Relaxed structures: amorphous SiO2/HfO2 with an oxide layer of 75% Ge and 25% Ga

Each slab has the added oxide between SiO2 below and HfO2 above. Learned potentials melted, quenched and relaxed it. DFT then relaxed only its middle, for up to 12 steps.

A slab (Ga2Ge6Hf24O111Si24), relaxed in r2SCAN:
167
Lattice="10.5 0 0 0 10.5 0 0 0 29" pbc="T T F"
O 3.696 0.195 5.229
O 1.957 2.213 5.267
O 0.95 10.071 5.316
O 6.264 9.827 5.43
O 7.103 7.134 5.603
O 8.821 9.131 5.612
Si 2.177 0.62 5.69
O 6.562 4.452 5.697
O 9.173 5.46 5.693
O 1.336 4.87 5.784
O 0.394 7.495 5.944
O 3.919 3.954 6.042
Si 5.102 0.3 6.086
Si 2.313 3.588 6.133
Si 7.601 5.665 6.14
Si 7.304 8.705 6.058
Si 10.387 9.056 6.1
O 5.554 1.892 6.206
Si 0.138 5.901 6.294
Si 5.445 3.518 6.5
O 8.616 2.331 6.903
O 2.238 0.575 7.298
O 10.259 9.547 7.643
O 4.855 10.169 7.57
O 2.057 3.175 7.681
O 6.982 8.707 7.671
O 7.612 5.646 7.762
O 0.058 5.784 7.909
O 5.776 3.847 8.09
Si 1.889 1.726 8.366
Si 8.502 2.145 8.408
Si 5.565 8.991 8.436
O 4.657 7.613 8.475
O 0.335 1.472 8.762
Si 6.919 4.729 8.894
Si 10.296 10.442 8.972
O 8.712 0.664 9.111
O 7.962 3.426 9.3
O 2.008 6.986 9.267
Si 0.714 5.949 9.351
O 2.856 1.723 9.64
Si 3.526 7.399 9.737
O 6.105 9.757 9.793
O 1.043 4.478 9.992
O 6.232 5.352 10.168
O 9.988 6.491 10.281
O 0.114 9.66 10.347
O 3.611 8.827 10.564
O 3.887 6.141 10.701
Si 3.239 2.245 11.125
O 4.345 3.479 11.076
Si 4.942 5.002 11.129
Si 6.967 10.125 11.129
O 9.805 2.761 11.307
O 8.218 9.118 11.305
Si 0.603 3.766 11.405
O 7.526 1.134 11.465
Si 9.785 9.245 11.73
O 3.713 0.818 11.802
O 1.918 2.903 11.829
Si 9.793 6.345 11.892
Si 4.113 9.718 11.875
Si 8.376 2.408 12.035
O 7.354 3.665 11.992
O 5.769 9.754 12.219
O 0.193 5.05 12.36
O 8.26 6.084 12.35
O 10.247 7.827 12.391
O 5.578 5.401 12.58
Si 7.139 5.025 12.833
O 9.958 10.409 12.814
O 3.711 8.891 13.186
O 8.741 2.363 13.63
O 0.803 1.861 14.093
Ge 10.38 0.419 14.445
O 6.167 2.095 14.377
O 6.893 7.582 14.351
O 7.312 4.683 14.459
Hf 5.24 8.703 14.501
O 3.653 2.356 14.643
Ge 7.612 2.897 14.864
Ge 1.998 2.619 15.105
O 0.924 9.767 15.225
O 1.644 4.301 15.261
O 6.293 10.198 15.323
Ge 4.917 1.291 15.373
O 9.041 0.574 15.549
O 9.539 6.074 15.488
O 3.899 10.285 15.524
Hf 7.677 6.51 15.778
O 4.869 7.374 15.959
O 1.955 7.324 16.15
Ga 7.814 10.003 16.316
Hf 0.743 5.687 16.386
O 8.209 3.086 16.473
O 1.82 1.66 16.619
Hf 2.181 10.049 16.681
O 8.155 8.264 16.824
O 5.418 2.023 16.895
Ge 3.489 7.223 16.991
O 0.762 4.161 17.832
O 3.381 5.744 17.848
O 7.368 6.036 17.842
O 7.404 0.426 17.934
O 3.404 8.705 17.958
O 10.335 6.513 18.124
O 3.45 0.8 18.277
Hf 8.383 2.3 18.284
O 1.05 9.643 18.333
O 10.284 1.593 18.456
Ga 8.768 7.402 18.451
Ge 4.989 2.105 18.565
Hf 1.733 2.372 18.616
O 3.699 3.236 18.888
O 6.47 3.129 18.981
O 8.844 3.886 19.425
O 8.785 8.981 19.48
Hf 7.035 5.045 19.583
Hf 0.057 5.084 19.594
Hf 3.675 9.888 19.633
Hf 10.366 10.453 19.643
Hf 3.288 5.081 19.711
O 5.401 8.951 19.738
Hf 7.053 10.019 19.731
O 5.257 0.976 19.993
O 1.6 3.753 20.093
O 5.2 5.81 20.099
O 8.646 6.318 20.142
O 1.677 0.918 20.186
O 8.53 1.023 20.179
O 1.73 6.317 20.176
O 3.451 5.06 21.793
O 6.952 5.06 21.79
O 10.448 5.059 21.792
O 3.443 10.309 21.793
O 6.948 10.31 21.793
O 10.446 10.309 21.794
O 3.452 2.337 21.993
O 6.953 2.338 21.99
O 10.451 2.337 21.992
O 3.451 7.588 21.988
O 6.949 7.587 21.985
O 10.451 7.587 21.988
Hf 1.7 1.225 22.279
Hf 5.203 1.227 22.278
Hf 8.701 1.225 22.279
Hf 1.701 6.476 22.275
Hf 5.2 6.476 22.273
Hf 8.7 6.475 22.273
Hf 3.452 3.811 23.38
Hf 6.953 3.815 23.378
Hf 10.451 3.811 23.38
Hf 3.449 9.063 23.378
Hf 6.949 9.06 23.377
Hf 10.449 9.062 23.378
O 1.701 5.107 23.748
O 5.203 5.108 23.747
O 5.197 10.358 23.75
O 1.7 2.665 23.807
O 5.204 2.667 23.804
O 8.701 2.668 23.804
O 8.7 5.111 23.751
O 1.699 7.916 23.8
O 5.2 7.916 23.801
O 8.698 7.917 23.797
O 1.698 10.357 23.752
O 8.699 10.358 23.754

A slab (Ga2Ge6Hf24O111Si24), relaxed in r2SCAN:
167
Lattice="10.5 0 0 0 10.5 0 0 0 29" pbc="T T F"
O 8.274 3.358 5.202
O 6.327 1.685 5.283
O 5.627 4.313 5.518
O 10.084 5.055 5.611
O 4.597 10.316 5.643
O 1.891 0.118 5.742
Si 6.782 3.162 5.774
O 0.167 2.249 5.917
O 9.786 10.264 6.043
Si 9.652 3.538 6.058
O 1.067 7.062 6.064
O 9.02 7.674 6.084
O 7.184 9.766 6.146
Si 5.993 0.391 6.211
O 3.271 8.268 6.283
Si 0.534 0.724 6.446
O 3.303 5.57 6.359
Si 10.114 6.482 6.422
Si 3.222 9.884 6.364
Si 8.67 9.215 6.574
Si 4.653 4.762 6.783
Si 2.508 6.942 6.776
O 6.888 3.154 7.402
O 4.352 3.371 7.62
O 9.363 3.619 7.641
O 5.704 0.952 7.735
O 5.41 5.811 7.749
O 3.261 10.345 7.916
O 9.987 6.098 8.014
O 0.81 0.624 8.075
Si 5.638 2.513 8.208
O 8.748 9.251 8.196
O 2.224 7.022 8.368
Si 9.175 4.836 8.68
O 6.569 7.898 8.693
O 7.698 5.417 8.944
Si 6.348 6.304 8.949
Si 2.168 0.381 8.965
Si 7.746 8.802 9.357
O 2.509 1.918 9.519
O 2.962 4.739 9.741
O 5.817 2.825 9.75
Si 2.377 6.295 9.813
O 7.087 10.13 9.976
O 9.651 4.362 10.149
O 2.158 9.838 10.18
O 5.62 6.064 10.394
Si 2.655 3.254 10.454
O 8.431 7.904 10.549
O 0.961 6.119 10.569
O 3.188 7.412 10.667
O 4.751 9.471 10.944
Si 3.212 8.975 11.075
Si 0.273 4.803 11.219
Si 5.463 2.717 11.322
O 1.317 3.558 11.332
Si 6.182 10.144 11.323
O 3.854 2.874 11.486
O 5.979 1.214 11.681
Si 5.763 5.686 11.972
O 6.049 4.059 12.075
Si 8.033 7.826 12.135
O 7.158 9.226 12.339
O 7.048 6.564 12.495
O 2.657 9.214 12.581
O 10.223 5.218 12.694
O 4.404 6.075 12.838
O 9.427 7.656 13.013
O 1.716 6.709 13.268
O 9.469 1.276 13.648
Si 0.088 6.57 13.57
O 5.038 9.872 13.602
Si 3.202 6.423 13.912
O 6.168 1.883 14.003
Ge 3.432 9.395 14.124
Ge 6.124 0.242 14.656
O 1.183 2.977 14.72
Ge 10.009 2.553 14.786
O 3.57 7.763 14.822
Ge 9.262 10.48 14.852
O 9.085 3.956 14.964
O 3.075 5.227 14.996
O 7.648 9.919 14.981
O 2.623 0.024 15.157
O 0.028 6.556 15.213
Ge 5.941 3.028 15.301
O 6.365 4.687 15.29
O 10.409 9.265 15.31
O 4.235 2.648 15.765
Hf 2.505 3.648 15.954
O 5.282 0.051 16.129
O 10.023 1.204 16.078
Ga 8.012 4.882 16.096
Ga 1.165 0.137 16.245
O 7.04 2.184 16.378
O 8.252 6.659 16.628
Hf 10.457 7.594 16.946
O 2.117 1.697 17.165
Hf 4.184 1.076 17.349
O 0.887 9.419 17.601
O 5.022 5.788 17.686
O 1.887 6.976 17.706
O 8.349 4.054 17.76
O 1.875 4.158 17.823
O 3.611 9.572 17.853
Hf 3.864 7.363 17.967
Ge 7.449 7.488 18.003
O 5.858 8.252 18.002
O 8.82 8.647 17.96
O 5.073 3.045 18.179
Hf 7.103 2.386 18.32
O 5.816 0.761 18.618
O 10.245 6.19 18.703
O 8.491 1.221 18.96
Hf 1.764 2.381 19.162
Hf 5.023 4.657 19.328
Hf 1.631 5.467 19.324
O 7.42 6.345 19.326
O 3.193 0.987 19.414
Hf 1.958 9.807 19.356
O 0.535 0.842 19.476
Hf 8.843 4.941 19.47
Hf 5.396 9.648 19.512
Hf 9.165 10.017 19.514
O 3.506 6.18 19.587
O 0.247 3.821 19.918
O 3.278 3.673 19.979
O 7.025 3.735 19.951
O 3.63 8.655 20.018
O 0.247 8.788 20.04
O 7.258 9.121 20.013
O 1.863 4.857 21.618
O 5.365 4.862 21.619
O 8.856 4.862 21.62
O 1.863 10.106 21.613
O 5.364 10.11 21.614
O 8.855 10.111 21.614
O 1.867 2.331 21.808
O 5.368 2.333 21.814
O 8.866 2.335 21.812
O 1.866 7.58 21.81
O 5.366 7.583 21.814
O 8.865 7.583 21.812
Hf 0.117 3.446 22.1
Hf 3.617 3.447 22.1
Hf 7.116 3.451 22.103
Hf 0.117 8.695 22.096
Hf 3.618 8.696 22.097
Hf 7.115 8.7 22.1
Hf 1.867 0.859 23.196
Hf 5.367 0.86 23.2
Hf 8.865 0.861 23.198
Hf 1.866 6.11 23.2
Hf 5.367 6.111 23.204
Hf 8.865 6.112 23.203
O 0.118 2.006 23.625
O 3.616 2.006 23.626
O 7.117 2.008 23.626
O 0.115 4.816 23.571
O 3.616 4.816 23.573
O 7.114 4.818 23.581
O 0.117 7.258 23.626
O 3.615 7.258 23.627
O 7.117 7.259 23.628
O 0.114 10.065 23.566
O 3.615 10.065 23.568
O 7.114 10.067 23.576

A slab (Ga2Ge6Hf24O111Si24), relaxed in r2SCAN:
167
Lattice="10.5 0 0 0 10.5 0 0 0 29" pbc="T T F"
O 10.432 10.447 5.016
O 2.629 0.649 5.117
O 0.204 5.222 5.114
O 7.85 9.579 5.139
O 2.8 4.302 5.234
O 0.784 2.546 5.295
O 5.471 4.987 5.346
O 8.093 5.905 5.305
O 6.049 7.687 5.499
O 9.876 7.841 5.468
O 5.212 10.276 5.513
Si 1.084 0.961 5.598
Si 1.238 4.073 5.695
Si 9.383 9.387 5.709
O 4.524 2.376 5.829
Si 6.55 6.152 5.812
Si 9.622 6.257 5.815
Si 4.257 4.004 5.929
Si 6.425 9.243 5.897
Si 4.026 0.804 5.986
O 1.032 0.646 7.185
O 1.184 4.244 7.307
O 9.28 9.691 7.314
O 6.723 6.075 7.407
O 9.85 6.064 7.433
O 3.598 0.367 7.519
O 4.113 4.438 7.486
O 6.734 9.429 7.499
Si 2.177 0.593 8.308
Si 0.467 5.274 8.327
Si 8.024 10.09 8.263
O 7.815 1.216 8.353
O 5.628 2.714 8.633
O 2.296 2.107 8.847
Si 4.701 4.014 8.938
Si 6.351 6.473 8.876
O 1.593 6.254 9.02
O 5.371 7.735 9.14
Si 6.987 2.163 9.36
O 5.605 5.199 9.547
O 10.162 4.58 9.57
O 7.771 6.803 9.56
O 1.833 10.185 9.615
O 8.074 9.571 9.784
O 7.93 3.315 9.984
O 3.66 3.685 10.143
Si 2.848 2.296 10.346
O 6.546 1.182 10.573
Si 2.009 6.614 10.559
Si 9.086 4.195 10.729
Si 4.977 7.912 10.709
O 3.966 1.22 10.779
O 3.467 7.339 10.805
O 10.134 10.422 11.031
Si 1.242 0.135 11.115
Si 7.758 6.871 11.177
O 5.092 9.451 11.177
Si 8.762 9.623 11.246
Si 5.274 0.538 11.334
O 1.612 1.754 11.286
O 2.073 5.189 11.349
O 0.855 7.44 11.304
O 8.379 5.43 11.558
O 6.173 7.143 11.578
O 8.703 8.066 11.736
O 9.827 3.404 11.945
O 1.735 9.785 12.385
O 8.04 10.336 12.523
O 5.593 0.949 12.882
Ga 1.079 8.161 12.949
Ge 2.159 5.122 13.057
Ge 7.288 1.16 13.34
O 3.524 4.056 13.36
O 2.591 6.805 13.621
O 8.038 2.63 13.676
Ge 9.613 3.75 13.678
O 0.687 4.788 13.831
O 8.683 5.046 14.422
O 10.392 7.793 14.374
O 2.507 1.926 14.646
O 4.84 8.012 14.6
Si 3.567 3.177 14.706
Si 3.291 7.666 14.867
O 2.313 8.937 14.901
O 6.959 0.441 15.024
O 5.109 2.668 14.96
O 10.211 2.964 15.211
O 0.204 0.338 15.296
O 7.695 7.781 15.397
Ge 0.988 1.86 15.518
Hf 6.246 9.038 15.465
Hf 8.991 6.368 15.769
Hf 0.516 9.005 15.828
Ge 5.609 1.415 16.032
O 3.141 4.094 15.956
O 4.653 10.447 16.145
O 3.183 6.884 16.277
O 0.083 6.655 17.02
O 6.813 1.75 17.298
O 1.653 1.965 17.258
O 7.952 5.331 17.37
O 9.612 9.272 17.394
O 6.82 9.367 17.435
O 1.681 9.411 17.465
O 4.322 1.989 17.573
O 9.4 2.061 17.644
Hf 3.313 0.138 17.875
Hf 8.427 0.305 17.871
Hf 3.202 3.699 17.868
Ga 8.648 3.71 17.949
Ge 3.307 7.104 18.013
O 4.045 8.764 18.018
O 2.461 5.525 18.267
O 4.997 6.733 18.599
O 4.936 4.016 18.917
O 10.239 4.083 18.877
Hf 0.504 5.977 18.897
Hf 5.813 8.772 19.035
Hf 0.534 2.075 19.054
Hf 5.822 2.086 19.136
Hf 6.482 5.444 19.132
Hf 0.46 9.143 19.081
O 4.833 0.231 19.25
O 7.393 3.536 19.311
O 9.889 0.35 19.391
O 2.068 7.582 19.361
O 1.995 0.399 19.511
O 7.31 0.505 19.534
O 2.152 3.298 19.531
O 7.243 7.302 19.635
O 9.99 7.489 19.628
O 6.069 9.102 21.036
O 0.939 5.577 21.096
O 6.119 5.581 21.141
O 0.776 2.012 21.183
O 0.891 9.098 21.229
O 3.367 9.093 21.243
O 6.179 2.127 21.3
O 3.445 5.631 21.302
O 3.385 1.975 21.389
Hf 7.371 0.287 21.536
Hf 2.545 3.838 21.53
Hf 2.338 7.293 21.549
Hf 2.256 0.289 21.613
O 8.64 5.331 21.592
Hf 7.581 7.158 21.72
O 8.616 9.183 21.763
O 8.69 1.699 22.188
Hf 7.492 3.636 22.678
Hf 4.855 9.066 22.657
Hf 10.218 5.517 22.776
Hf 4.974 5.766 22.811
Hf 10.277 8.858 22.814
Hf 4.907 1.879 22.91
Hf 10.451 2.179 22.909
O 4.131 3.843 22.98
O 6.15 0.102 23.106
O 1.215 3.842 23.056
O 1.024 7.269 23.118
O 3.711 7.383 23.147
O 6.203 7.595 23.094
O 3.6 0.226 23.219
O 9.084 7.209 23.237
O 0.623 0.254 23.262
O 9.302 3.789 23.618
O 6.663 5.122 23.598
O 6.432 2.57 23.918

A slab (Ga2Ge6Hf24O111Si24), relaxed in r2SCAN:
167
Lattice="10.5 0 0 0 10.5 0 0 0 29" pbc="T T F"
O 8.019 7.15 5.212
O 6.321 9.27 5.317
O 5.318 6.712 5.463
O 4.869 4.063 5.604
O 8.17 0.663 5.667
O 5.598 1.404 5.839
Si 6.573 7.713 5.79
O 0.346 6.641 5.859
O 3.066 2.214 6.017
Si 6.651 0.181 6.104
O 2.818 5.676 6.11
Si 4.449 5.534 6.204
O 0.367 1.914 6.255
Si 4.62 2.615 6.337
Si 9.285 6.987 6.25
O 8.524 3.012 6.436
Si 9.27 1.555 6.532
O 1.88 10.378 6.582
Si 1.857 1.486 6.814
Si 1.638 6.504 6.861
O 9.398 8.479 6.903
O 8.886 5.684 7.133
O 2.342 7.92 7.181
O 6.735 7.722 7.41
Si 8.494 4.187 7.549
O 6.513 10.289 7.702
O 4.791 5.529 7.8
Si 1.972 9.331 7.816
O 9.37 0.597 7.855
O 4.869 2.918 7.938
O 7.057 4.287 8.249
Si 9.541 9.507 8.159
O 1.124 5.967 8.327
O 2.27 1.735 8.402
Si 6.81 8.898 8.52
O 9.59 3.572 8.577
Si 5.484 4.293 8.594
O 0.569 9.319 8.652
O 3.149 9.835 8.808
O 8.34 9.036 9.124
Si 2.844 0.717 9.624
O 5.852 8.735 9.781
Si 0.714 6.194 9.911
Si 9.521 3.797 10.18
O 5.2 4.239 10.156
O 9.873 5.373 10.326
O 4.249 1.075 10.365
O 0.203 7.679 10.406
O 8.042 3.346 10.621
O 2.024 5.762 10.749
O 6.286 6.428 10.715
O 1.74 0.403 10.812
O 0.089 3.047 11.116
Si 6.313 7.972 11.142
Si 5.62 5.156 11.43
Ge 9.55 8.172 11.608
O 7.829 8.334 11.569
O 9.724 10.166 11.586
O 6.616 0.078 11.671
Si 5.179 0.975 11.703
O 5.788 2.428 11.965
Si 7.26 3.099 12.025
Si 0.846 0.152 12.146
Si 2.66 5.278 12.168
O 4.258 5.425 12.22
O 5.289 8.176 12.345
O 2.247 3.725 12.401
O 6.78 4.591 12.43
Ge 8.173 0.298 12.502
Si 0.768 3.083 12.611
O 8.252 2.029 12.767
O 4.321 0.4 12.933
O 0.783 1.515 12.995
O 9.762 7.452 13.122
O 1.12 9.468 13.177
O 2.114 6.227 13.33
O 0.058 3.945 13.761
Hf 4.719 9.2 13.873
O 8.625 10.114 14.017
Ga 10.397 8.63 14.367
O 8.086 3.794 14.722
O 3.283 8.219 14.685
Si 2.363 6.892 14.777
O 6.196 9.289 15.087
O 5.372 3.901 15.313
Ge 9.742 3.912 15.321
O 0.908 7.349 15.32
Ge 6.869 3.235 15.806
O 3.037 5.925 15.861
O 9.479 8.767 15.989
Hf 7.778 9.997 15.954
O 6.818 1.443 16.081
O 10.089 2.34 16.084
Ga 3.849 4.269 16.25
O 9.879 5.319 16.285
O 2.709 2.875 16.505
Hf 10.337 7.135 17.186
O 7.563 3.501 17.449
O 1.587 8.297 17.639
O 7.395 8.934 17.641
Ge 10.137 1.715 17.73
O 8.625 0.708 17.823
O 4.392 5.24 17.779
O 4.79 0.298 17.896
O 1.142 0.754 17.862
Hf 3.14 1.65 18.001
O 4.886 2.759 17.985
O 1.3 5.8 17.988
O 8.12 6.351 18.005
O 5.027 7.759 18.065
Hf 3.08 6.87 18.166
Hf 6.526 1.697 18.264
Ge 6.703 7.285 18.517
O 10.11 3.117 18.811
O 9.941 8.378 18.927
Hf 8.174 4.563 19.191
Hf 1.269 9.564 19.27
O 2.796 3.119 19.353
Hf 4.744 4.197 19.419
Hf 1.18 4.435 19.41
Hf 4.801 9.443 19.401
Hf 8.416 9.631 19.388
O 3.065 8.362 19.595
O 6.656 3.163 19.715
O 6.395 5.703 19.678
O 2.99 0.35 19.762
O 6.6 0.393 19.801
O 10.074 0.276 19.897
O 9.935 5.444 19.873
O 3.036 5.64 19.871
O 6.695 8.366 19.924
O 1.27 4.475 21.49
O 4.765 4.477 21.493
O 8.275 4.479 21.492
O 1.265 9.726 21.485
O 4.775 9.727 21.486
O 8.27 9.729 21.485
O 1.274 1.754 21.673
O 4.768 1.755 21.678
O 8.271 1.754 21.679
O 1.271 7.001 21.683
O 4.77 7.003 21.68
O 8.268 7.003 21.681
Hf 3.02 0.637 21.964
Hf 6.52 0.638 21.967
Hf 10.022 0.635 21.965
Hf 3.02 5.884 21.975
Hf 6.519 5.887 21.972
Hf 10.019 5.885 21.975
Hf 1.273 3.219 23.071
Hf 4.769 3.22 23.073
Hf 8.273 3.22 23.072
Hf 1.27 8.47 23.07
Hf 4.771 8.472 23.069
Hf 8.27 8.474 23.07
O 3.016 4.511 23.449
O 6.52 4.513 23.443
O 10.025 4.513 23.45
O 3.018 9.761 23.432
O 6.522 9.767 23.441
O 10.019 9.764 23.44
O 3.02 2.067 23.498
O 6.52 2.073 23.494
O 10.024 2.07 23.492
O 3.022 7.321 23.501
O 6.519 7.324 23.498
O 10.018 7.323 23.498

A slab (Ga2Ge6Hf24O111Si24), relaxed in r2SCAN:
167
Lattice="10.5 0 0 0 10.5 0 0 0 29" pbc="T T F"
O 5.676 0.878 5.127
O 5.989 3.707 5.259
O 4.788 8.552 5.342
O 7.83 5.786 5.534
O 5.156 6.067 5.889
Si 5.198 10.013 5.946
Si 5.959 2.256 6.009
Si 6.423 5.077 6.035
O -0.001 6.681 5.981
O 2.629 6.923 6.021
Si 4.192 7.309 6.249
O 2.158 2.069 6.403
O 1.403 4.589 6.398
Si 8.938 6.659 6.389
O 8.448 8.192 6.382
O 8.978 0.225 6.617
O 7.445 2.252 6.632
O 3.774 10.405 6.615
Si 1.363 6.176 6.721
O 10.113 2.678 6.925
O 6.44 9.789 6.967
O 4.737 2.256 7.109
Si 1.163 3.161 7.085
Si 3.377 1.341 7.199
Si 8.837 1.728 7.229
Si 8.029 9.513 7.175
O 6.666 4.734 7.629
O 4.245 7.67 7.846
O 8.926 6.031 7.899
O 1.363 6.406 8.349
O 6.693 7.176 8.47
O 1.645 3.34 8.64
Si 7.486 5.762 8.583
O 2.813 1.052 8.696
O 8.643 1.626 8.837
O 8.263 9.516 8.785
Si 5.213 7.354 9.087
Si 8.114 0.365 9.697
Si 2.312 2.279 9.712
Si 1.128 6.402 9.91
O 5.149 8.74 9.907
O 6.534 0.517 10.033
O 7.587 4.951 9.957
O 4.799 6.179 10.082
O 10.248 5.667 10.382
O 3.64 2.844 10.494
O 0.976 7.893 10.542
O 1.069 1.924 10.743
O 2.348 5.697 10.683
Si 5.761 9.846 10.864
O 8.884 0.136 11.114
O 8.914 2.814 11.173
Si 7.732 3.97 11.236
Si 3.772 6.081 11.36
O 6.27 3.307 11.517
O 4.605 0.017 11.739
Si 10.437 2.506 11.783
Si 4.617 3.288 11.754
Si 10.03 5.274 11.936
O 6.844 9.159 11.871
Si 0.375 8.042 12.038
O 9.292 8.246 11.979
O 4.269 4.8 12.188
Si 8.371 9.541 12.226
O 0.418 3.986 12.252
O 8.467 5.026 12.305
O 3.72 7.398 12.26
O 0.358 6.471 12.786
O 1.243 9.001 12.925
O 4.235 2.353 13.022
O 10.423 1.661 13.16
Ge 4.674 0.701 13.365
Ga 2.952 8.585 13.377
O 8.539 9.953 13.76
O 6.205 0.911 14.154
O 3.619 10.076 14.152
O 2.089 4.43 14.287
Ga 1.179 5.96 14.493
Ge 10.307 1.721 14.911
O 2.44 7.358 14.856
Ge 7.593 0.271 14.999
O 0.681 0.273 15.418
O 8.632 1.666 15.376
O 10.149 6.105 15.48
O 2.969 1.941 15.583
Si 2.26 3.463 15.576
O 0.637 3.01 15.855
Ge 2.139 0.586 16.323
O 7.258 9.77 16.334
Ge 2.371 7.948 16.53
O 3.155 4.318 16.591
O 3.124 9.608 16.627
O 0.665 8.341 16.771
Ge 10.057 6.801 17.069
O 3.249 7.163 17.771
O 1.584 0.741 18.005
O 0.909 6.053 18.02
O 9.051 8.039 17.961
O 8.898 5.552 18.079
O 5.57 2.953 18.171
O 5.59 8.212 18.224
O 5.465 0.223 18.294
O 8.972 0.165 18.349
O 8.919 3.011 18.286
O 5.601 5.435 18.311
Hf 3.904 4.18 18.439
Hf 7.171 9.526 18.351
O 1.905 3.401 18.549
Hf 7.194 4.108 18.649
Hf 0.118 9.469 18.645
Hf 0.083 4.159 18.699
Hf 3.953 9.32 18.69
O 1.992 8.898 19.009
Hf 5.551 6.845 19.747
Hf 5.466 1.576 19.786
Hf 8.923 1.561 19.819
Hf 1.94 1.747 19.828
Hf 8.916 6.817 19.839
Hf 2.021 7.009 19.767
O 7.319 8.002 19.927
O 3.774 2.732 19.952
O 3.544 5.477 20.04
O 0.056 7.968 20.043
O 0.132 2.71 20.146
O 7.186 2.741 20.117
O 3.672 0.242 20.189
O 7.189 0.199 20.196
O 7.279 5.414 20.245
O 3.903 7.964 20.204
O 0.228 0.233 20.254
O 0.097 5.387 20.293
O 1.944 1.333 21.908
O 5.444 1.336 21.909
O 8.937 1.337 21.909
O 1.946 6.582 21.907
O 5.443 6.586 21.907
O 8.937 6.586 21.908
O 1.949 4.057 22.099
O 5.449 4.059 22.105
O 8.948 4.061 22.105
O 1.95 9.307 22.1
O 5.45 9.31 22.105
O 8.948 9.311 22.105
Hf 0.199 5.173 22.391
Hf 3.699 5.174 22.392
Hf 7.197 5.176 22.394
Hf 0.199 10.423 22.392
Hf 3.7 10.424 22.393
Hf 7.198 10.427 22.396
Hf 1.949 2.587 23.491
Hf 5.449 2.589 23.494
Hf 8.948 2.59 23.494
Hf 1.949 7.837 23.49
Hf 5.449 7.837 23.493
Hf 8.948 7.84 23.493
O 0.196 1.294 23.861
O 3.699 1.294 23.864
O 7.194 1.297 23.869
O 0.201 3.735 23.918
O 3.697 3.736 23.919
O 7.2 3.739 23.92
O 0.196 6.544 23.859
O 3.699 6.543 23.863
O 7.194 6.546 23.866
O 0.201 8.985 23.917
O 3.698 8.985 23.919
O 7.2 8.988 23.921
